Relaxed structures from a DFT study of Co on Si's site in SiC (F-43m)

They can include metastable forms and reference structures, such as a clean host or a free molecule. Learned potentials proposed many of the starting structures, and made any amorphous part.

A periodic cell (C128CoSi127, net moment 1 μB), relaxed in DD-r2SCAN (15.3% exact exchange):
256
Lattice="-8.6886 8.6886 8.6886 8.6886 -8.6886 8.6886 8.6886 8.6886 -8.6886" pbc="T T T"
C 7.605 7.545 -7.546
Si 8.691 6.494 -6.495
Si 6.528 8.685 -6.513
C 7.604 5.41 -5.41
C 11.946 5.428 -5.428
C 5.431 7.6 -5.426
C 9.774 7.592 -5.418
Si 4.345 4.345 -4.345
Si 8.689 4.333 -4.333
Si 6.518 6.511 -4.341
Si 10.862 6.511 -4.336
Si 4.345 8.689 -4.343
Si 8.689 8.686 -4.341
C 11.948 3.257 -3.257
C 5.43 5.429 -3.255
C 9.775 5.425 -3.252
C 3.259 7.604 -3.258
C 7.602 7.601 -3.256
C 5.429 9.776 -3.256
C 3.257 11.948 -3.257
C 7.602 3.25 -3.25
Si 4.344 2.175 -2.174
Si 8.689 2.168 -2.167
Si 13.036 2.172 -2.172
Si 6.516 4.342 -2.17
Si 10.862 4.342 -2.169
Si 4.345 6.517 -2.172
Si 8.688 6.514 -2.17
Si 2.172 8.689 -2.172
Si 6.516 8.688 -2.171
Si 4.343 10.861 -2.171
Si 2.169 13.033 -2.17
C 3.255 1.09 -1.089
C 7.601 1.084 -1.084
C 11.952 1.085 -1.085
C 5.428 3.257 -1.085
C 9.776 3.255 -1.083
C 3.258 5.433 -1.087
C 7.602 5.428 -1.085
C 1.085 7.603 -1.086
C 5.43 7.603 -1.085
C 3.257 9.774 -1.085
C 1.085 11.945 -1.086
C 3.253 14.12 -1.083
C 1.099 16.274 -1.1
Si 4.338 0 0
Si 8.689 0 0
Si 13.043 0 0
Co 17.334 0.001 0
Si 2.162 2.176 -0.02
Si 6.514 2.171 0
Si 10.864 2.17 0.001
Si 4.342 4.344 -0.003
Si 8.689 4.342 0.001
Si 2.171 6.518 0
Si 6.516 6.515 0
Si -0.001 8.688 0
Si 4.344 8.688 0
Si 2.171 10.859 0.001
Si 0 13.029 0.003
Si 4.342 13.032 0.003
Si 2.163 15.2 0.021
C 3.256 -1.09 1.09
C 7.601 -1.084 1.084
C 11.952 -1.085 1.085
C 1.099 1.101 1.103
C 5.425 1.085 1.085
C 9.776 1.086 1.086
C 14.132 1.085 1.084
C 3.252 3.256 1.084
C 7.601 3.256 1.086
C 11.95 3.257 1.087
C 1.085 5.432 1.086
C 5.428 5.429 1.086
C 9.775 5.429 1.086
C -1.087 7.603 1.087
C 3.257 7.603 1.086
C 7.602 7.601 1.086
C 1.085 9.774 1.087
C 5.43 9.774 1.086
C -1.087 11.944 1.088
C 3.258 11.944 1.087
C 1.086 14.106 1.097
Si 4.344 -2.175 2.175
Si 8.689 -2.168 2.168
Si 13.036 -2.172 2.172
Si 2.163 -0.021 2.177
Si 6.514 0 2.171
Si 10.864 0.001 2.171
Si -0.021 2.175 2.175
Si 4.338 2.169 2.17
Si 8.688 2.171 2.171
Si 13.039 2.17 2.17
Si -2.174 4.349 2.173
Si 2.169 4.344 2.17
Si 6.514 4.342 2.171
Si 10.862 4.343 2.172
Si -0.001 6.518 2.174
Si 4.343 6.516 2.171
Si 8.688 6.515 2.171
Si -2.173 8.689 2.173
Si 2.172 8.688 2.173
Si 6.516 8.689 2.172
Si 0 10.859 2.175
Si 4.345 10.86 2.172
Si -2.17 13.03 2.178
Si 2.173 13.025 2.178
C 7.602 -3.25 3.25
C 11.948 -3.257 3.257
C 5.429 -1.086 3.258
C 9.776 -1.084 3.255
C -1.088 1.087 3.266
C 3.252 1.083 3.257
C 7.601 1.086 3.257
C 11.95 1.087 3.257
C -3.258 3.26 3.26
C 1.084 3.257 3.257
C 5.426 3.256 3.256
C 9.775 3.258 3.259
C -1.088 5.433 3.26
C 3.256 5.429 3.257
C 7.601 5.428 3.256
C -3.261 7.603 3.26
C 1.086 7.602 3.26
C 5.429 7.601 3.256
C -1.087 9.773 3.26
C 3.258 9.773 3.258
C -3.259 11.944 3.26
C 1.087 11.941 3.264
Si 4.345 -4.345 4.345
Si 8.689 -4.333 4.333
Si 6.516 -2.17 4.342
Si 10.862 -2.169 4.342
Si 4.342 -0.003 4.345
Si 8.689 0 4.342
Si -2.174 2.173 4.349
Si 2.169 2.17 4.344
Si 6.514 2.17 4.342
Si 10.862 2.172 4.344
Si -4.346 4.345 4.346
Si -0.004 4.346 4.346
Si 4.343 4.343 4.343
Si 8.685 4.343 4.343
Si -2.175 6.518 4.347
Si 2.173 6.516 4.345
Si 6.514 6.515 4.34
Si 0 8.688 4.347
Si 4.345 8.688 4.344
Si -2.172 10.859 4.347
Si 2.174 10.857 4.347
C 7.604 -5.41 5.41
C 11.946 -5.428 5.428
C 5.429 -3.255 5.429
C 9.775 -3.252 5.425
C 3.258 -1.087 5.433
C 7.602 -1.085 5.429
C 1.085 1.086 5.432
C 5.428 1.085 5.429
C 9.775 1.086 5.429
C -1.088 3.26 5.433
C 3.256 3.257 5.429
C 7.601 3.256 5.429
C -3.262 5.433 5.433
C 1.086 5.43 5.431
C 5.431 5.429 5.429
C 9.773 5.432 5.432
C -1.087 7.603 5.433
C 3.261 7.602 5.432
C 7.6 7.602 5.423
C -3.26 9.774 5.431
C 1.088 9.772 5.434
C 5.43 9.777 5.425
Si 8.689 -6.495 6.495
Si 6.518 -4.341 6.511
Si 10.861 -4.337 6.511
Si 4.345 -2.172 6.518
Si 8.688 -2.17 6.514
Si 2.171 -0.001 6.518
Si 6.516 0 6.516
Si -0.001 2.173 6.518
Si 4.343 2.171 6.516
Si 8.688 2.171 6.515
Si -2.175 4.347 6.518
Si 2.173 4.345 6.517
Si 6.514 4.34 6.515
Si -4.351 6.519 6.52
Si 0 6.517 6.518
Si 4.351 6.518 6.518
Si 8.668 6.514 6.514
Si -2.174 8.688 6.518
Si 2.176 8.688 6.518
Si 6.528 8.694 6.513
C 7.602 -7.544 7.545
C 5.43 -5.425 7.6
C 9.774 -5.418 7.593
C 3.258 -3.258 7.604
C 7.602 -3.256 7.601
C 1.085 -1.087 7.604
C 5.43 -1.086 7.603
C -1.087 1.087 7.603
C 3.257 1.086 7.603
C 7.602 1.086 7.602
C -3.26 3.26 7.603
C 1.086 3.26 7.603
C 5.429 3.256 7.602
C -1.087 5.432 7.603
C 3.262 5.431 7.602
C 7.6 5.422 7.602
C -3.263 7.604 7.604
C 1.088 7.603 7.603
C 5.443 7.604 7.604
Si 6.527 -6.512 8.684
Si 4.345 -4.343 8.689
Si 8.689 -4.341 8.686
Si 2.172 -2.173 8.689
Si 6.516 -2.171 8.689
Si -0.001 0 8.689
Si 4.344 0 8.689
Si -2.173 2.173 8.689
Si 2.172 2.173 8.688
Si 6.516 2.171 8.689
Si 0 4.346 8.688
Si 4.345 4.343 8.688
Si -2.174 6.518 8.689
Si 2.176 6.518 8.688
Si 6.528 6.512 8.692
C 7.6 -5.423 9.775
C 5.429 -3.256 9.776
C 3.257 -1.086 9.775
C 1.085 1.087 9.774
C 5.43 1.086 9.775
C -1.086 3.26 9.774
C 3.259 3.258 9.774
C -3.26 5.431 9.774
C 1.088 5.433 9.772
C 5.431 5.426 9.777
Si 4.342 -2.171 10.862
Si 2.171 0.001 10.86
Si 0 2.174 10.859
Si 4.345 2.172 10.86
Si -2.172 4.346 10.859
Si 2.174 4.347 10.858
C 3.256 -3.257 11.949
C 1.085 -1.086 11.945
C -1.087 1.087 11.945
C 3.258 1.087 11.944
C -3.259 3.26 11.944
C 1.087 3.263 11.941
Si 2.169 -2.17 13.034
Si 0 0.003 13.03
Si 4.342 0.003 13.033
Si -2.17 2.178 13.03
Si 2.173 2.177 13.026
C 3.252 -1.083 14.121
C 1.085 1.096 14.107
Si 2.162 0.021 15.202

A periodic cell (C128CoSi127, charge -1, net moment 4 μB), relaxed in DD-r2SCAN (15.3% exact exchange):
256
Lattice="-8.6886 8.6886 8.6886 8.6886 -8.6886 8.6886 8.6886 8.6886 -8.6886" pbc="T T T"
C 7.548 7.55 -7.529
Si 8.678 6.517 -6.511
Si 6.516 8.68 -6.511
C 7.602 5.417 -5.413
C 5.416 7.603 -5.413
Si 4.342 4.343 -4.342
Si 8.686 4.34 -4.338
Si 6.513 6.514 -4.343
Si 4.339 8.687 -4.338
C 7.602 3.253 -3.252
C 11.944 3.259 -3.259
C 5.427 5.428 -3.254
C 9.774 5.429 -3.254
C 3.252 7.603 -3.252
C 7.601 7.602 -3.256
C 5.427 9.775 -3.254
C 3.258 11.945 -3.259
Si 4.338 2.169 -2.169
Si 8.687 2.169 -2.169
Si 2.168 4.339 -2.169
Si 6.514 4.342 -2.17
Si 10.86 4.344 -2.171
Si 4.341 6.515 -2.17
Si 8.687 6.516 -2.172
Si 2.168 8.688 -2.169
Si 6.515 8.688 -2.172
Si 4.343 10.861 -2.171
C 3.255 1.085 -1.087
C 7.601 1.084 -1.084
C 11.948 1.086 -1.086
C 5.428 3.257 -1.085
C 9.774 3.257 -1.085
C 3.256 5.429 -1.085
C 7.601 5.429 -1.085
C 1.083 7.602 -1.084
C 5.428 7.602 -1.085
C 3.255 9.775 -1.085
C 1.085 11.949 -1.086
Co -0.001 0 0.001
Si 4.335 0 0
Si 8.687 0 0
Si 13.04 0 0
Si 2.162 2.163 0.012
Si 6.512 2.17 0.001
Si 10.863 2.17 0
Si -0.001 4.336 0
Si 4.343 4.344 0.002
Si 8.687 4.343 0
Si 2.169 6.513 0.001
Si 6.516 6.517 0.001
Si -0.001 8.688 0
Si 4.342 8.688 0
Si 2.169 10.864 0
Si -0.001 13.041 0
C 3.255 -1.086 1.088
C 7.601 -1.084 1.085
C 11.948 -1.086 1.087
C 5.427 1.086 1.087
C 9.774 1.084 1.085
C 14.12 1.085 1.088
C -1.087 3.256 1.088
C 3.264 3.265 1.087
C 7.601 3.257 1.086
C 11.946 3.257 1.086
C 1.085 5.428 1.087
C 5.431 5.432 1.085
C 9.774 5.429 1.086
C -1.086 7.602 1.085
C 3.255 7.602 1.086
C 7.602 7.603 1.086
C 1.083 9.775 1.085
C 5.428 9.775 1.086
C -1.087 11.949 1.087
C 3.256 11.948 1.086
C 1.084 14.121 1.088
C 1.138 1.139 1.16
Si 4.338 -2.169 2.17
Si 8.687 -2.17 2.17
Si 13.035 -2.172 2.176
Si 2.17 0.009 2.178
Si 6.512 0 2.172
Si 10.863 -0.001 2.172
Si 0.008 2.171 2.178
Si 4.34 2.172 2.176
Si 8.688 2.169 2.17
Si 13.037 2.169 2.17
Si -2.17 4.339 2.17
Si 2.171 4.341 2.176
Si 6.515 4.344 2.172
Si 10.861 4.342 2.171
Si -0.001 6.513 2.172
Si 4.343 6.516 2.172
Si 8.688 6.516 2.173
Si -2.171 8.688 2.17
Si 2.168 8.689 2.17
Si 6.515 8.689 2.173
Si -0.002 10.864 2.172
Si 4.341 10.862 2.171
Si -2.173 13.036 2.176
Si 2.168 13.038 2.17
C 3.256 -3.257 3.259
C 7.602 -3.253 3.253
C 11.944 -3.259 3.26
C 1.087 -1.088 3.266
C 5.429 -1.086 3.259
C 9.774 -1.086 3.258
C -1.089 1.088 3.266
C 3.271 1.085 3.275
C 7.601 1.085 3.258
C 11.946 1.086 3.259
C -3.258 3.257 3.259
C 1.084 3.272 3.275
C 5.431 3.259 3.26
C 9.773 3.253 3.253
C -1.087 5.43 3.259
C 3.258 5.432 3.26
C 7.601 5.429 3.255
C -3.254 7.603 3.253
C 1.084 7.602 3.258
C 5.427 7.602 3.255
C -1.087 9.775 3.258
C 3.252 9.774 3.253
C -3.26 11.945 3.26
C 1.085 11.947 3.259
Si 4.342 -4.343 4.343
Si 8.686 -4.34 4.339
Si 2.169 -2.17 4.345
Si 6.515 -2.172 4.343
Si 10.859 -2.173 4.346
Si -0.001 0 4.342
Si 8.687 0 4.345
Si -2.171 2.17 4.345
Si 2.173 2.174 4.346
Si 6.516 2.173 4.346
Si 10.86 2.172 4.343
Si -4.344 4.343 4.343
Si 4.345 4.346 4.347
Si 8.689 4.34 4.339
Si -2.173 6.516 4.343
Si 2.172 6.517 4.346
Si 6.517 6.518 4.345
Si -0.001 8.688 4.345
Si 4.339 8.69 4.339
Si -2.174 10.86 4.346
Si 2.171 10.861 4.343
Si 4.347 0.001 4.351
Si 0 4.348 4.351
C 11.945 -5.431 5.431
C 5.428 -3.257 5.429
C 9.774 -3.258 5.43
C 3.259 -1.087 5.434
C 7.602 -1.087 5.431
C 1.086 1.087 5.433
C 5.434 1.086 5.436
C 9.773 1.087 5.431
C -1.088 3.26 5.434
C 3.259 3.26 5.435
C 7.601 3.258 5.43
C -3.258 5.429 5.429
C 1.085 5.435 5.436
C 5.43 5.431 5.431
C 9.773 5.417 5.414
C -1.088 7.603 5.431
C 3.257 7.602 5.43
C 7.599 7.6 5.424
C -3.259 9.775 5.43
C 1.085 9.774 5.431
C 5.416 9.774 5.414
Si 6.515 -4.347 6.514
Si 4.343 -2.173 6.517
Si 8.687 -2.175 6.517
Si 2.171 0 6.516
Si 6.518 0 6.519
Si -0.001 2.172 6.516
Si 4.346 2.174 6.518
Si 8.688 2.175 6.517
Si -2.174 4.344 6.517
Si 2.173 4.347 6.518
Si 6.519 4.349 6.52
Si 10.86 4.347 6.514
Si -4.348 6.516 6.514
Si -0.001 6.519 6.519
Si 4.348 6.52 6.52
Si 8.696 6.517 6.512
Si -2.176 8.688 6.517
Si 2.174 8.689 6.517
Si 6.516 8.697 6.512
Si 4.346 10.861 6.514
C 5.422 -5.423 7.602
C 9.773 -5.433 7.602
C 3.255 -3.257 7.604
C 7.602 -3.26 7.602
C 1.085 -1.086 7.603
C 5.431 -1.087 7.604
C -1.087 1.086 7.603
C 3.258 1.086 7.603
C 7.603 1.087 7.604
C -3.258 3.256 7.604
C 1.085 3.259 7.603
C 5.43 3.259 7.603
C -5.424 5.423 7.602
C -1.088 5.432 7.604
C 3.258 5.431 7.603
C 7.602 5.432 7.602
C -3.261 7.603 7.602
C 1.086 7.604 7.604
C 5.431 7.603 7.602
Si 6.525 -6.526 8.678
Si 4.343 -4.344 8.687
Si 2.171 -2.172 8.689
Si 6.517 -2.175 8.689
Si -0.001 0 8.689
Si 4.344 0 8.689
Si -2.173 2.172 8.689
Si 2.171 2.172 8.689
Si 6.517 2.175 8.69
Si -4.345 4.344 8.687
Si -0.001 4.345 8.689
Si 4.343 4.344 8.691
Si -6.527 6.526 8.678
Si -2.177 6.518 8.689
Si 2.174 6.518 8.69
Si 6.525 6.526 8.7
C 5.43 -3.259 9.775
C 3.258 -1.086 9.775
C 1.085 1.086 9.775
C 5.431 1.087 9.774
C -1.087 3.259 9.775
C 3.255 3.256 9.774
C -3.26 5.431 9.775
C 1.086 5.432 9.774
C 5.422 5.423 9.776
Si 4.346 -2.174 10.86
Si 2.171 0 10.862
Si -0.002 2.172 10.862
Si 4.343 2.173 10.861
Si -2.175 4.347 10.86
Si 2.171 4.344 10.861
C 3.259 -3.26 11.944
C 1.086 -1.087 11.945
C -1.088 1.087 11.945
C 3.259 1.087 11.944
C -3.262 3.26 11.944
C 1.086 3.26 11.944
Si 2.173 -2.174 13.032
Si -0.001 0 13.036
Si 4.347 -0.001 13.027
Si -2.175 2.174 13.032
Si 2.169 2.17 13.033
C 3.271 -1.085 14.103
C 1.087 1.088 14.112
C -1.086 3.272 14.103
Si 2.17 -0.009 15.2
Si -0.01 2.171 15.2
C 1.138 -1.139 16.219
C -1.14 1.139 16.219

A periodic cell (C128CoSi127, charge +1), relaxed in r2SCAN:
256
Lattice="-8.7133 8.7133 8.7133 8.7133 -8.7133 8.7133 8.7133 8.7133 -8.7133" pbc="T T T"
C 7.626 7.627 -7.627
Si 8.738 6.529 -6.529
Si 6.528 8.739 -6.529
C 7.624 5.451 -5.45
C 5.45 7.625 -5.45
Si 4.359 4.36 -4.36
Si 8.718 4.356 -4.355
Si 6.537 6.538 -4.356
Si 4.355 8.719 -4.355
C 3.269 3.27 -3.269
C 7.624 3.27 -3.269
C 11.983 3.265 -3.265
C 5.447 5.448 -3.27
C 9.803 5.444 -3.265
C 3.269 7.625 -3.269
C 7.624 7.625 -3.267
C 5.443 9.804 -3.265
C 3.264 11.984 -3.265
Si 4.364 2.184 -2.184
Si 8.713 2.179 -2.178
Si 13.069 2.175 -2.175
Si 2.183 4.365 -2.184
Si 6.536 4.359 -2.179
Si 10.892 4.354 -2.175
Si 4.358 6.538 -2.179
Si 8.713 6.535 -2.176
Si 2.178 8.714 -2.178
Si 6.533 8.714 -2.176
Si 4.353 10.893 -2.175
Si 2.174 13.07 -2.175
C 3.273 1.092 -1.092
C 7.623 1.09 -1.089
C 11.98 1.088 -1.088
C 1.091 3.274 -1.092
C 5.447 3.269 -1.09
C 9.801 3.267 -1.088
C 3.268 5.448 -1.09
C 7.623 5.446 -1.089
C 1.089 7.624 -1.089
C 5.445 7.625 -1.089
C 3.266 9.803 -1.088
C 1.087 11.981 -1.088
Co -0.001 0 0
Si 4.361 0 0
Si 8.712 0 0
Si 13.063 0 0
Si 2.183 2.184 -0.025
Si 6.536 2.179 -0.001
Si 10.889 2.179 0.001
Si -0.001 4.363 0
Si 4.356 4.358 -0.005
Si 8.712 4.357 0
Si 2.178 6.537 -0.001
Si 6.533 6.535 -0.001
Si -0.001 8.713 0
Si 4.356 8.713 0
Si 2.178 10.89 0.001
Si -0.001 13.064 0
C 3.273 -1.092 1.093
C 7.623 -1.09 1.09
C 11.98 -1.088 1.089
C 1.085 1.086 1.086
C 5.445 1.088 1.089
C 9.801 1.09 1.09
C 14.151 1.092 1.093
C -1.093 3.274 1.093
C 3.261 3.263 1.089
C 7.623 3.267 1.089
C 11.978 3.269 1.091
C 1.087 5.446 1.089
C 5.442 5.444 1.089
C 9.801 5.446 1.09
C -1.091 7.624 1.09
C 3.266 7.624 1.089
C 7.622 7.624 1.09
C 1.089 9.802 1.09
C 5.445 9.802 1.09
C -1.09 11.981 1.089
C 3.268 11.979 1.091
C 1.091 14.152 1.093
Si 4.364 -2.184 2.184
Si 8.713 -2.179 2.179
Si 13.069 -2.175 2.176
Si 2.183 -0.026 2.185
Si 6.536 -0.001 2.179
Si 10.889 0.001 2.179
Si -0.027 2.184 2.185
Si 4.356 2.175 2.176
Si 8.711 2.179 2.179
Si 13.06 2.184 2.184
Si -2.185 4.365 2.184
Si 2.174 4.357 2.176
Si 6.532 4.354 2.176
Si 10.888 4.359 2.18
Si -0.002 6.537 2.179
Si 4.353 6.534 2.176
Si 8.711 6.535 2.177
Si -2.18 8.714 2.179
Si 2.178 8.712 2.179
Si 6.533 8.712 2.177
Si 0 10.89 2.179
Si 4.358 10.889 2.18
Si -2.176 13.07 2.176
Si 2.183 13.061 2.184
C 3.269 -3.27 3.27
C 7.624 -3.27 3.27
C 11.983 -3.265 3.266
C 1.091 -1.092 3.275
C 5.447 -1.091 3.27
C 9.801 -1.089 3.268
C -1.093 1.092 3.275
C 3.261 1.088 3.263
C 7.623 1.089 3.268
C 11.978 1.091 3.27
C -3.271 3.27 3.27
C 1.087 3.263 3.263
C 5.442 3.265 3.266
C 9.801 3.27 3.27
C -1.092 5.448 3.27
C 3.264 5.443 3.266
C 7.621 5.444 3.266
C -3.271 7.625 3.27
C 1.088 7.624 3.268
C 5.443 7.623 3.266
C -1.09 9.803 3.267
C 3.269 9.802 3.27
C -3.266 11.984 3.266
C 1.09 11.979 3.27
Si 6.528 6.529 4.348
Si 4.359 -4.36 4.36
Si 8.718 -4.356 4.356
Si 2.183 -2.184 4.366
Si 6.536 -2.18 4.36
Si 10.892 -2.176 4.355
Si -0.001 0 4.363
Si 4.357 -0.006 4.358
Si 8.712 0 4.357
Si -2.185 2.184 4.366
Si 2.174 2.175 4.357
Si 6.532 2.176 4.355
Si 10.888 2.18 4.36
Si -4.361 4.36 4.36
Si -0.007 4.358 4.358
Si 4.352 4.353 4.354
Si 8.707 4.356 4.356
Si -2.181 6.538 4.36
Si 2.175 6.533 4.355
Si -4.357 8.719 4.356
Si -0.001 8.713 4.357
Si 4.355 8.708 4.356
Si -2.177 10.893 4.355
Si 2.179 10.889 4.36
C 5.447 -3.27 5.449
C 9.803 -3.266 5.445
C 3.268 -1.091 5.448
C 7.623 -1.089 5.447
C 1.087 1.088 5.446
C 5.442 1.088 5.444
C 9.801 1.089 5.447
C -1.092 3.269 5.448
C 3.264 3.265 5.443
C 7.621 3.266 5.445
C -3.272 5.448 5.449
C 1.087 5.444 5.444
C 5.442 5.444 5.444
C -1.09 7.625 5.447
C 3.264 7.623 5.445
C 7.62 7.621 5.44
C -3.267 9.804 5.445
C 1.088 9.802 5.447
C 7.624 -5.451 5.451
C 9.8 5.451 5.451
C -5.452 7.625 5.451
C 5.45 9.801 5.451
Si 8.738 -6.529 6.529
Si 6.537 -4.356 6.538
Si 4.358 -2.18 6.538
Si 8.713 -2.176 6.535
Si 2.178 -0.001 6.537
Si 6.533 -0.001 6.535
Si -0.002 2.179 6.537
Si 4.353 2.176 6.534
Si 8.711 2.176 6.535
Si 6.528 4.348 6.53
Si -2.181 4.359 6.538
Si 2.175 4.354 6.534
Si -4.358 6.538 6.538
Si -0.002 6.535 6.535
Si 4.347 6.529 6.53
Si 8.686 6.529 6.529
Si -6.53 8.739 6.529
Si -2.178 8.714 6.535
Si 2.175 8.712 6.535
Si 6.528 8.687 6.529
C 7.626 -7.627 7.628
C 5.45 -5.451 7.626
C 3.269 -3.27 7.625
C 7.624 -3.268 7.625
C 1.089 -1.09 7.625
C 5.445 -1.089 7.625
C -1.091 1.09 7.625
C 3.266 1.089 7.624
C 7.622 1.089 7.624
C -3.271 3.27 7.625
C 1.088 3.267 7.624
C 5.443 3.265 7.623
C -1.09 5.446 7.625
C 3.264 5.444 7.623
C 7.62 5.439 7.621
C -5.452 5.451 7.626
C -7.629 7.627 7.628
C -3.269 7.625 7.625
C 1.088 7.624 7.624
C 5.438 7.621 7.621
Si 6.528 -6.529 8.74
Si 4.355 -4.356 8.719
Si 2.178 -2.179 8.715
Si 6.533 -2.176 8.715
Si -0.001 0 8.714
Si 4.356 0 8.714
Si -2.18 2.179 8.715
Si 2.178 2.179 8.713
Si 6.533 2.176 8.713
Si -4.357 4.356 8.719
Si -0.001 4.357 8.714
Si 4.355 4.356 8.708
Si -6.53 6.529 8.74
Si -2.178 6.534 8.715
Si 2.175 6.535 8.713
Si 6.528 6.529 8.688
C 5.443 -3.265 9.805
C 3.266 -1.089 9.803
C 1.089 1.09 9.803
C 5.445 1.089 9.802
C -1.09 3.267 9.803
C 3.269 3.27 9.802
C -3.267 5.444 9.805
C 1.088 5.446 9.802
C 5.45 5.451 9.802
Si 4.353 -2.176 10.894
Si 2.178 0.001 10.89
Si 0 2.179 10.89
Si 4.358 2.18 10.889
Si -2.177 4.354 10.894
Si 2.179 4.359 10.889
C 3.264 -3.265 11.984
C 1.087 -1.088 11.981
C -1.09 1.088 11.981
C 3.268 1.091 11.979
C -3.266 3.265 11.984
C 1.09 3.269 11.979
Si 2.174 -2.175 13.07
Si -0.001 0 13.064
Si -2.177 2.175 13.07
Si 2.183 2.184 13.062
C 1.091 1.092 14.153
